Relaxed structures from a DFT study of the fcc Cu(111) / 3 S atoms per nm² / fcc Cu(111) junction

They can include metastable forms and reference structures, such as a clean host or a free molecule. Learned potentials proposed many of the starting structures, and made any amorphous part.

The stack (Cu119S2), relaxed in r2SCAN under constraints:
121
Lattice="8.7585 0 0 -4.3793 7.5851 0 0 0 32" pbc="T T F"
Cu 2.92 0 6.5
Cu 7.299 0 6.5
Cu 0.73 1.264 6.5
Cu 5.109 1.264 6.5
Cu -1.46 2.528 6.5
Cu 2.92 2.528 6.5
Cu 0.73 3.793 6.5
Cu 5.109 3.793 6.5
Cu -1.46 5.057 6.5
Cu 2.92 5.057 6.5
Cu -3.649 6.321 6.5
Cu 0.73 6.321 6.5
Cu 1.46 0 8.564
Cu 5.839 0 8.564
Cu -0.73 1.264 8.564
Cu 3.649 1.264 8.564
Cu 1.46 2.528 8.564
Cu 5.839 2.528 8.564
Cu -0.73 3.793 8.564
Cu 3.649 3.793 8.564
Cu -2.92 5.057 8.564
Cu 1.46 5.057 8.564
Cu -0.73 6.321 8.564
Cu 3.649 6.321 8.564
Cu 2.22 1.274 10.625
Cu 6.581 1.257 10.61
Cu 0.017 2.537 10.604
Cu 4.382 2.557 10.627
Cu 2.194 3.796 10.643
Cu 6.554 3.813 10.626
Cu -0.011 5.041 10.623
Cu 4.385 5.063 10.647
Cu -2.182 6.326 10.644
Cu 2.204 6.313 10.615
Cu -4.367 7.576 10.617
Cu -0.005 7.583 10.603
Cu 0.797 1.248 12.607
Cu 5.083 1.328 12.601
Cu -1.489 2.593 12.597
Cu 0.727 6.266 12.602
Cu 2.923 2.538 12.745
Cu 0.765 3.829 12.721
Cu 2.945 5.024 12.736
Cu -1.453 5.067 12.745
Cu -3.618 6.292 12.739
Cu 2.964 7.523 12.686
Cu -1.494 7.582 12.722
Cu 5.117 3.795 12.78
S 5.265 0.009 14.403
S -0.443 1.781 14.397
Cu 3.81 6.051 14.831
Cu 1.35 0.019 14.908
Cu 3.516 1.29 14.946
Cu 1.539 2.652 14.943
Cu 3.679 3.716 14.898
Cu -0.681 3.93 14.943
Cu -2.862 4.999 14.899
Cu 1.509 5.161 14.902
Cu -0.871 6.324 14.942
Cu 5.84 2.539 14.984
Cu 7.106 0.359 15.47
Cu 2.169 3.83 17.033
Cu 4.38 5.059 17.039
Cu -2.206 6.357 17.032
Cu 4.387 0.039 17.092
Cu 2.164 1.289 17.053
Cu -0.036 2.543 17.089
Cu 4.341 2.563 17.063
Cu -2.197 3.843 17.063
Cu -0.005 5.092 17.051
Cu 2.209 6.31 17.145
Cu 4.387 7.563 17.151
Cu 6.486 1.407 17.393
Cu 2.882 0.024 19.134
Cu 2.886 2.559 19.139
Cu 0.727 3.837 19.135
Cu 5.1 3.808 19.14
Cu -1.469 5.099 19.138
Cu 7.289 0.016 19.22
Cu 0.709 1.296 19.154
Cu 5.024 1.292 19.247
Cu -1.442 2.613 19.248
Cu 2.923 5.059 19.162
Cu 5.106 6.319 19.163
Cu 0.714 6.354 19.152
Cu 1.442 0.027 21.224
Cu 3.608 1.291 21.249
Cu 1.442 2.565 21.224
Cu 5.826 2.559 21.246
Cu -0.725 3.847 21.247
Cu 3.642 3.811 21.23
Cu -2.924 5.076 21.23
Cu 1.454 5.09 21.222
Cu 3.645 6.336 21.236
Cu -0.745 6.358 21.223
Cu 5.824 0.027 21.251
Cu -0.737 1.294 21.25
Cu -0.008 0.03 23.295
Cu 4.371 0.03 23.295
Cu 2.182 1.294 23.295
Cu 6.561 1.294 23.295
Cu -0.008 2.559 23.295
Cu 4.371 2.559 23.295
Cu -2.197 3.823 23.295
Cu 2.182 3.823 23.295
Cu -0.008 5.087 23.295
Cu 4.371 5.087 23.295
Cu -2.197 6.351 23.295
Cu 2.182 6.351 23.295
Cu 2.912 0.03 25.359
Cu 7.291 0.03 25.359
Cu 0.722 1.294 25.359
Cu 5.101 1.294 25.359
Cu -1.468 2.559 25.359
Cu 2.912 2.559 25.359
Cu 0.722 3.823 25.359
Cu 5.101 3.823 25.359
Cu -1.468 5.087 25.359
Cu 2.912 5.087 25.359
Cu -3.657 6.351 25.359
Cu 0.722 6.351 25.359

One of the parted halves (Cu70S2), relaxed in r2SCAN with the first 24 atoms held:
72
Lattice="8.7585 0 0 -4.3793 7.5851 0 0 0 32" pbc="T T F"
Cu -0.012 0.028 23.084
Cu 4.367 0.028 23.084
Cu 2.177 1.292 23.084
Cu 6.556 1.292 23.084
Cu -0.012 2.556 23.084
Cu 4.367 2.556 23.084
Cu -2.202 3.82 23.084
Cu 2.177 3.82 23.084
Cu -0.012 5.085 23.084
Cu 4.367 5.085 23.084
Cu -2.202 6.349 23.084
Cu 2.177 6.349 23.084
Cu 1.447 0.028 25.148
Cu 5.827 0.028 25.148
Cu -0.742 1.292 25.148
Cu 3.637 1.292 25.148
Cu 1.447 2.556 25.148
Cu 5.827 2.556 25.148
Cu -0.742 3.82 25.148
Cu 3.637 3.82 25.148
Cu -2.932 5.085 25.148
Cu 1.447 5.085 25.148
Cu -0.742 6.349 25.148
Cu 3.637 6.349 25.148
S -0.423 1.56 14.594
S 1.081 7.475 14.603
Cu 3.634 1.321 14.826
Cu 5.859 2.518 14.823
Cu 1.553 2.648 14.819
Cu -0.75 3.85 14.821
Cu -0.858 6.318 14.82
Cu 1.404 0.071 14.858
Cu 3.667 3.853 14.871
Cu 5.802 5.086 14.871
Cu 1.451 5.152 14.854
Cu 3.627 6.39 14.873
Cu 4.417 0.023 16.892
Cu 2.221 1.294 16.905
Cu 6.571 1.282 16.921
Cu -0.017 2.518 16.887
Cu 4.387 2.576 16.893
Cu 2.176 3.834 16.893
Cu 6.546 3.819 16.892
Cu -0.02 5.056 16.903
Cu 4.358 5.122 16.91
Cu -2.196 6.366 16.894
Cu 2.187 6.351 16.949
Cu -0.004 0.03 16.951
Cu 1.455 2.555 18.945
Cu -0.725 6.351 18.946
Cu 1.47 0.032 18.969
Cu 5.842 0.031 18.977
Cu -0.734 1.293 18.975
Cu 3.66 1.293 18.953
Cu 5.837 2.558 18.954
Cu -0.737 3.811 18.951
Cu 3.644 3.826 18.959
Cu -2.921 5.089 18.959
Cu 1.449 5.078 18.967
Cu 3.645 6.356 18.982
Cu 2.914 0.03 21.024
Cu 7.291 0.033 21.04
Cu 0.724 1.295 21.029
Cu 5.104 1.296 21.029
Cu -1.469 2.559 21.029
Cu 2.91 2.555 21.019
Cu 0.723 3.822 21.024
Cu 5.104 3.82 21.023
Cu -1.461 5.088 21.019
Cu 2.913 5.085 21.03
Cu -3.654 6.35 21.03
Cu 0.723 6.351 21.027

One of the parted halves (Cu58S), relaxed in r2SCAN with the first 24 atoms held:
59
Lattice="8.7585 0 0 -4.3793 7.5851 0 0 0 32" pbc="T T F"
Cu 2.92 0 6.5
Cu 7.299 0 6.5
Cu 0.73 1.264 6.5
Cu 5.109 1.264 6.5
Cu -1.46 2.528 6.5
Cu 2.92 2.528 6.5
Cu 0.73 3.793 6.5
Cu 5.109 3.793 6.5
Cu -1.46 5.057 6.5
Cu 2.92 5.057 6.5
Cu -3.649 6.321 6.5
Cu 0.73 6.321 6.5
Cu 1.46 0 8.564
Cu 5.839 0 8.564
Cu -0.73 1.264 8.564
Cu 3.649 1.264 8.564
Cu 1.46 2.528 8.564
Cu 5.839 2.528 8.564
Cu -0.73 3.793 8.564
Cu 3.649 3.793 8.564
Cu -2.92 5.057 8.564
Cu 1.46 5.057 8.564
Cu -0.73 6.321 8.564
Cu 3.649 6.321 8.564
Cu 8.757 -0.001 10.627
Cu 2.185 1.258 10.633
Cu 6.578 1.258 10.62
Cu 0.012 2.531 10.614
Cu 4.377 2.523 10.611
Cu -2.181 3.793 10.608
Cu 2.2 3.801 10.624
Cu 4.386 5.046 10.623
Cu 0.013 5.069 10.621
Cu -2.186 6.316 10.623
Cu 2.201 6.33 10.64
Cu -0.003 7.584 10.619
Cu -1.451 2.525 12.644
Cu 7.29 0.027 12.738
Cu 0.717 1.261 12.676
Cu 5.112 1.25 12.663
Cu 2.916 2.528 12.669
Cu 0.745 3.806 12.661
Cu 5.131 3.766 12.664
Cu -1.436 5.038 12.67
Cu 2.943 5.081 12.69
Cu -3.638 6.306 12.664
Cu 0.766 6.357 12.711
Cu -1.451 7.572 12.678
Cu 3.666 1.252 14.657
Cu 1.486 2.514 14.744
Cu 5.855 2.51 14.672
Cu -0.716 3.769 14.724
Cu 3.665 3.78 14.711
Cu 1.478 5.019 14.674
Cu 5.848 5.022 14.705
Cu -0.736 6.275 14.681
Cu 3.678 6.316 14.731
Cu -2.864 7.54 14.749
S -0.488 1.208 14.941

One of the parted halves (Cu60S), relaxed in r2SCAN with the first 24 atoms held:
61
Lattice="8.7585 0 0 -4.3793 7.5851 0 0 0 32" pbc="T T F"
Cu -0.012 0.028 23.084
Cu 4.367 0.028 23.084
Cu 2.177 1.292 23.084
Cu 6.556 1.292 23.084
Cu -0.012 2.556 23.084
Cu 4.367 2.556 23.084
Cu -2.202 3.82 23.084
Cu 2.177 3.82 23.084
Cu -0.012 5.085 23.084
Cu 4.367 5.085 23.084
Cu -2.202 6.349 23.084
Cu 2.177 6.349 23.084
Cu 1.447 0.028 25.148
Cu 5.827 0.028 25.148
Cu -0.742 1.292 25.148
Cu 3.637 1.292 25.148
Cu 1.447 2.556 25.148
Cu 5.827 2.556 25.148
Cu -0.742 3.82 25.148
Cu 3.637 3.82 25.148
Cu -2.932 5.085 25.148
Cu 1.447 5.085 25.148
Cu -0.742 6.349 25.148
Cu 3.637 6.349 25.148
S -3.648 6.351 15.266
Cu 4.4 0.034 16.943
Cu -0.045 0.097 16.852
Cu 2.19 1.305 16.928
Cu 6.544 1.312 16.941
Cu 4.366 2.532 16.939
Cu -0.013 2.582 16.937
Cu -2.189 3.808 16.93
Cu 2.166 3.802 16.939
Cu 4.335 5.018 16.852
Cu 0.022 5.079 16.943
Cu -2.115 6.35 16.862
Cu 2.169 6.348 16.935
Cu 1.451 0.019 18.956
Cu 5.849 0.025 18.977
Cu -0.723 1.278 18.95
Cu 3.637 1.284 18.975
Cu 1.454 2.545 18.975
Cu 5.832 2.569 18.976
Cu -0.741 3.829 18.975
Cu 3.656 3.836 18.95
Cu -2.928 5.094 18.957
Cu 1.47 5.087 18.978
Cu -0.748 6.349 18.954
Cu 3.66 6.35 18.953
Cu 2.91 0.027 21.029
Cu 7.293 0.025 21.031
Cu 0.723 1.29 21.032
Cu 5.101 1.292 21.018
Cu -1.465 2.55 21.022
Cu 2.914 2.563 21.022
Cu 0.722 3.821 21.018
Cu 5.102 3.823 21.032
Cu -1.469 5.085 21.029
Cu 2.914 5.088 21.031
Cu -3.656 6.349 21.026
Cu 0.716 6.349 21.021

One of the parted halves (Cu59S), relaxed in r2SCAN with the first 24 atoms held:
60
Lattice="8.7585 0 0 -4.3793 7.5851 0 0 0 32" pbc="T T F"
Cu 2.92 0 6.5
Cu 7.299 0 6.5
Cu 0.73 1.264 6.5
Cu 5.109 1.264 6.5
Cu -1.46 2.528 6.5
Cu 2.92 2.528 6.5
Cu 0.73 3.793 6.5
Cu 5.109 3.793 6.5
Cu -1.46 5.057 6.5
Cu 2.92 5.057 6.5
Cu -3.649 6.321 6.5
Cu 0.73 6.321 6.5
Cu 1.46 0 8.564
Cu 5.839 0 8.564
Cu -0.73 1.264 8.564
Cu 3.649 1.264 8.564
Cu 1.46 2.528 8.564
Cu 5.839 2.528 8.564
Cu -0.73 3.793 8.564
Cu 3.649 3.793 8.564
Cu -2.92 5.057 8.564
Cu 1.46 5.057 8.564
Cu -0.73 6.321 8.564
Cu 3.649 6.321 8.564
Cu 4.382 -0.001 10.616
Cu 2.185 1.264 10.622
Cu 6.574 1.266 10.616
Cu 0.009 2.538 10.626
Cu 4.382 2.524 10.624
Cu -2.18 3.799 10.624
Cu 2.199 3.786 10.625
Cu 4.388 5.048 10.626
Cu 0.005 5.063 10.628
Cu -2.194 6.322 10.622
Cu 2.194 6.319 10.618
Cu -4.37 7.584 10.618
Cu 2.92 0 12.665
Cu 7.31 0.002 12.654
Cu 0.723 1.266 12.681
Cu 5.131 1.252 12.672
Cu -1.45 2.532 12.671
Cu 2.933 2.507 12.686
Cu 0.746 3.814 12.686
Cu 5.124 3.771 12.683
Cu -1.446 5.076 12.685
Cu 2.929 5.053 12.673
Cu 0.753 6.34 12.681
Cu 5.101 6.317 12.683
Cu -0.721 1.265 14.713
Cu 3.651 1.261 14.744
Cu 1.468 2.532 14.722
Cu 5.843 2.525 14.736
Cu -0.733 3.786 14.705
Cu 3.648 3.793 14.705
Cu 1.462 5.057 14.747
Cu 5.84 5.051 14.721
Cu -0.743 6.313 14.749
Cu 3.651 6.324 14.717
Cu -2.926 7.584 14.699
S 1.284 7.541 15.09

One of the parted halves (Cu59S), relaxed in r2SCAN with the first 24 atoms held:
60
Lattice="8.7585 0 0 -4.3793 7.5851 0 0 0 32" pbc="T T F"
Cu -0.012 0.028 23.084
Cu 4.367 0.028 23.084
Cu 2.177 1.292 23.084
Cu 6.556 1.292 23.084
Cu -0.012 2.556 23.084
Cu 4.367 2.556 23.084
Cu -2.202 3.82 23.084
Cu 2.177 3.82 23.084
Cu -0.012 5.085 23.084
Cu 4.367 5.085 23.084
Cu -2.202 6.349 23.084
Cu 2.177 6.349 23.084
Cu 1.447 0.028 25.148
Cu 5.827 0.028 25.148
Cu -0.742 1.292 25.148
Cu 3.637 1.292 25.148
Cu 1.447 2.556 25.148
Cu 5.827 2.556 25.148
Cu -0.742 3.82 25.148
Cu 3.637 3.82 25.148
Cu -2.932 5.085 25.148
Cu 1.447 5.085 25.148
Cu -0.742 6.349 25.148
Cu 3.637 6.349 25.148
S 4.205 7.478 16.546
Cu 4.36 0.022 16.95
Cu 2.19 1.293 16.939
Cu 6.575 1.274 16.91
Cu -0.006 2.555 16.924
Cu 4.38 2.551 16.927
Cu 2.173 3.805 16.944
Cu 6.557 3.811 16.944
Cu -0.018 5.079 16.928
Cu 4.367 5.068 16.891
Cu 2.154 6.329 16.893
Cu -2.213 6.354 16.926
Cu 1.457 0.032 18.995
Cu 5.828 0.025 18.982
Cu -0.721 1.285 18.984
Cu 3.631 1.29 18.97
Cu 5.841 2.531 18.962
Cu 1.457 2.558 18.98
Cu -0.73 3.799 18.969
Cu 3.655 3.838 18.961
Cu -2.923 5.078 18.975
Cu 1.461 5.101 18.963
Cu -0.753 6.343 18.963
Cu 3.662 6.371 18.958
Cu 2.916 0.025 21.03
Cu 7.289 0.025 21.031
Cu 0.723 1.293 21.035
Cu 5.093 1.291 21.026
Cu -1.471 2.552 21.029
Cu 2.915 2.565 21.024
Cu 0.727 3.827 21.025
Cu 5.106 3.813 21.022
Cu -1.464 5.076 21.023
Cu 2.913 5.091 21.017
Cu -3.658 6.346 21.028
Cu 0.713 6.35 21.025

One of the parted halves (Cu58S2), relaxed in r2SCAN with the first 24 atoms held:
60
Lattice="8.7585 0 0 -4.3793 7.5851 0 0 0 32" pbc="T T F"
Cu 2.92 0 6.5
Cu 7.299 0 6.5
Cu 0.73 1.264 6.5
Cu 5.109 1.264 6.5
Cu -1.46 2.528 6.5
Cu 2.92 2.528 6.5
Cu 0.73 3.793 6.5
Cu 5.109 3.793 6.5
Cu -1.46 5.057 6.5
Cu 2.92 5.057 6.5
Cu -3.649 6.321 6.5
Cu 0.73 6.321 6.5
Cu 1.46 0 8.564
Cu 5.839 0 8.564
Cu -0.73 1.264 8.564
Cu 3.649 1.264 8.564
Cu 1.46 2.528 8.564
Cu 5.839 2.528 8.564
Cu -0.73 3.793 8.564
Cu 3.649 3.793 8.564
Cu -2.92 5.057 8.564
Cu 1.46 5.057 8.564
Cu -0.73 6.321 8.564
Cu 3.649 6.321 8.564
Cu 0.015 0 10.627
Cu 2.184 1.267 10.639
Cu 6.579 1.263 10.601
Cu 0.018 2.535 10.621
Cu 4.375 2.527 10.61
Cu -2.177 3.801 10.61
Cu 2.204 3.794 10.634
Cu 4.393 5.046 10.631
Cu 0.012 5.07 10.637
Cu -2.188 6.315 10.631
Cu 2.194 6.316 10.625
Cu -0.006 7.581 10.618
Cu 7.304 0.019 12.645
Cu 5.128 1.262 12.626
Cu -1.446 2.523 12.628
Cu 0.704 1.274 12.703
Cu 2.941 2.51 12.689
Cu 0.765 3.821 12.681
Cu 5.144 3.754 12.668
Cu -1.437 5.04 12.69
Cu 2.951 5.069 12.692
Cu 5.105 6.309 12.69
Cu 0.759 6.362 12.702
Cu -1.479 7.576 12.677
Cu 3.724 1.216 14.711
Cu 5.877 2.469 14.696
Cu -0.712 3.701 14.714
Cu 3.692 3.799 14.694
Cu 5.823 5.027 14.695
Cu -2.9 7.561 14.749
Cu 1.591 2.558 14.757
Cu 1.484 5.044 14.753
Cu -0.811 6.225 14.758
Cu 3.613 6.412 14.75
S -0.318 1.391 15.111
S 1.134 7.319 15.104

One of the parted halves (Cu60), relaxed in r2SCAN with the first 24 atoms held:
60
Lattice="8.7585 0 0 -4.3793 7.5851 0 0 0 32" pbc="T T F"
Cu -0.012 0.028 23.084
Cu 4.367 0.028 23.084
Cu 2.177 1.292 23.084
Cu 6.556 1.292 23.084
Cu -0.012 2.556 23.084
Cu 4.367 2.556 23.084
Cu -2.202 3.82 23.084
Cu 2.177 3.82 23.084
Cu -0.012 5.085 23.084
Cu 4.367 5.085 23.084
Cu -2.202 6.349 23.084
Cu 2.177 6.349 23.084
Cu 1.447 0.028 25.148
Cu 5.827 0.028 25.148
Cu -0.742 1.292 25.148
Cu 3.637 1.292 25.148
Cu 1.447 2.556 25.148
Cu 5.827 2.556 25.148
Cu -0.742 3.82 25.148
Cu 3.637 3.82 25.148
Cu -2.932 5.085 25.148
Cu 1.447 5.085 25.148
Cu -0.742 6.349 25.148
Cu 3.637 6.349 25.148
Cu -0.007 0.028 16.923
Cu 4.372 0.028 16.923
Cu 2.182 1.292 16.923
Cu 6.562 1.292 16.923
Cu -0.007 2.556 16.923
Cu 4.372 2.556 16.923
Cu -2.197 3.82 16.923
Cu 2.182 3.82 16.923
Cu -0.007 5.085 16.923
Cu 4.372 5.085 16.923
Cu -2.197 6.349 16.923
Cu 2.182 6.349 16.923
Cu 1.459 0.028 18.967
Cu 5.838 0.028 18.967
Cu -0.731 1.292 18.967
Cu 3.648 1.292 18.967
Cu 1.459 2.556 18.967
Cu 5.838 2.556 18.967
Cu -0.731 3.82 18.967
Cu 3.648 3.82 18.967
Cu -2.921 5.085 18.967
Cu 1.459 5.085 18.967
Cu -0.731 6.349 18.967
Cu 3.648 6.349 18.967
Cu 2.913 0.028 21.026
Cu 7.292 0.028 21.026
Cu 0.723 1.292 21.026
Cu 5.102 1.292 21.026
Cu -1.467 2.556 21.026
Cu 2.913 2.556 21.026
Cu 0.723 3.82 21.026
Cu 5.102 3.82 21.026
Cu -1.467 5.085 21.026
Cu 2.913 5.085 21.026
Cu -3.656 6.349 21.026
Cu 0.723 6.349 21.026

One of the parted halves (Cu47S), relaxed in r2SCAN with the first 24 atoms held:
48
Lattice="8.7585 0 0 -4.3793 7.5851 0 0 0 32" pbc="T T F"
Cu 2.92 0 6.5
Cu 7.299 0 6.5
Cu 0.73 1.264 6.5
Cu 5.109 1.264 6.5
Cu -1.46 2.528 6.5
Cu 2.92 2.528 6.5
Cu 0.73 3.793 6.5
Cu 5.109 3.793 6.5
Cu -1.46 5.057 6.5
Cu 2.92 5.057 6.5
Cu -3.649 6.321 6.5
Cu 0.73 6.321 6.5
Cu 1.46 0 8.564
Cu 5.839 0 8.564
Cu -0.73 1.264 8.564
Cu 3.649 1.264 8.564
Cu 1.46 2.528 8.564
Cu 5.839 2.528 8.564
Cu -0.73 3.793 8.564
Cu 3.649 3.793 8.564
Cu -2.92 5.057 8.564
Cu 1.46 5.057 8.564
Cu -0.73 6.321 8.564
Cu 3.649 6.321 8.564
Cu 4.387 0.009 10.604
Cu 2.183 1.265 10.608
Cu 6.572 1.264 10.602
Cu -0.012 2.533 10.62
Cu 4.391 2.517 10.611
Cu -2.178 3.8 10.605
Cu 2.197 3.777 10.619
Cu 4.395 5.042 10.616
Cu 0.015 5.073 10.615
Cu -2.183 6.338 10.622
Cu 2.2 6.317 10.603
Cu 4.367 7.584 10.62
Cu 0.733 1.267 12.646
Cu -1.452 5.058 12.641
Cu 2.926 5.065 12.637
Cu 2.924 0.002 12.676
Cu 7.307 0.001 12.666
Cu -1.453 2.533 12.668
Cu 2.917 2.537 12.677
Cu 0.735 3.795 12.658
Cu 5.119 3.801 12.67
Cu -3.642 6.324 12.661
Cu 0.739 6.32 12.66
S 5.044 1.307 12.942

One of the parted halves (Cu71S), relaxed in r2SCAN with the first 24 atoms held:
72
Lattice="8.7585 0 0 -4.3793 7.5851 0 0 0 32" pbc="T T F"
Cu -0.012 0.028 23.084
Cu 4.367 0.028 23.084
Cu 2.177 1.292 23.084
Cu 6.556 1.292 23.084
Cu -0.012 2.556 23.084
Cu 4.367 2.556 23.084
Cu -2.202 3.82 23.084
Cu 2.177 3.82 23.084
Cu -0.012 5.085 23.084
Cu 4.367 5.085 23.084
Cu -2.202 6.349 23.084
Cu 2.177 6.349 23.084
Cu 1.447 0.028 25.148
Cu 5.827 0.028 25.148
Cu -0.742 1.292 25.148
Cu 3.637 1.292 25.148
Cu 1.447 2.556 25.148
Cu 5.827 2.556 25.148
Cu -0.742 3.82 25.148
Cu 3.637 3.82 25.148
Cu -2.932 5.085 25.148
Cu 1.447 5.085 25.148
Cu -0.742 6.349 25.148
Cu 3.637 6.349 25.148
S -0.736 1.292 14.644
Cu 1.474 0.018 14.844
Cu 5.834 0.018 14.842
Cu 1.471 2.556 14.845
Cu 5.833 2.559 14.841
Cu -0.731 3.828 14.836
Cu 3.653 3.817 14.842
Cu -0.728 6.344 14.842
Cu 3.648 6.334 14.836
Cu 3.651 1.289 14.87
Cu -2.918 5.081 14.865
Cu 1.46 5.082 14.867
Cu -0.006 0.034 16.908
Cu 4.394 0.023 16.896
Cu 2.198 1.29 16.916
Cu 6.576 1.289 16.916
Cu -0.005 2.546 16.911
Cu 4.395 2.555 16.895
Cu -2.196 3.827 16.912
Cu 2.182 3.803 16.895
Cu -0.011 5.069 16.89
Cu 4.368 5.095 16.89
Cu 2.183 6.336 16.912
Cu -2.198 6.361 16.894
Cu 1.459 0.029 18.961
Cu 5.844 0.024 18.963
Cu -0.727 1.29 18.972
Cu 3.659 1.29 18.965
Cu 1.46 2.551 18.962
Cu 5.844 2.556 18.962
Cu -0.732 3.814 18.961
Cu 3.65 3.822 18.952
Cu -2.923 5.088 18.963
Cu 1.456 5.076 18.963
Cu -0.729 6.343 18.952
Cu 3.648 6.351 18.96
Cu 2.911 0.025 21.023
Cu 7.295 0.027 21.031
Cu 0.723 1.29 21.032
Cu 5.105 1.291 21.027
Cu -1.464 2.554 21.031
Cu 2.911 2.556 21.024
Cu 0.724 3.818 21.026
Cu 5.104 3.816 21.022
Cu -1.463 5.082 21.023
Cu 2.918 5.084 21.024
Cu -3.656 6.348 21.025
Cu 0.724 6.35 21.023
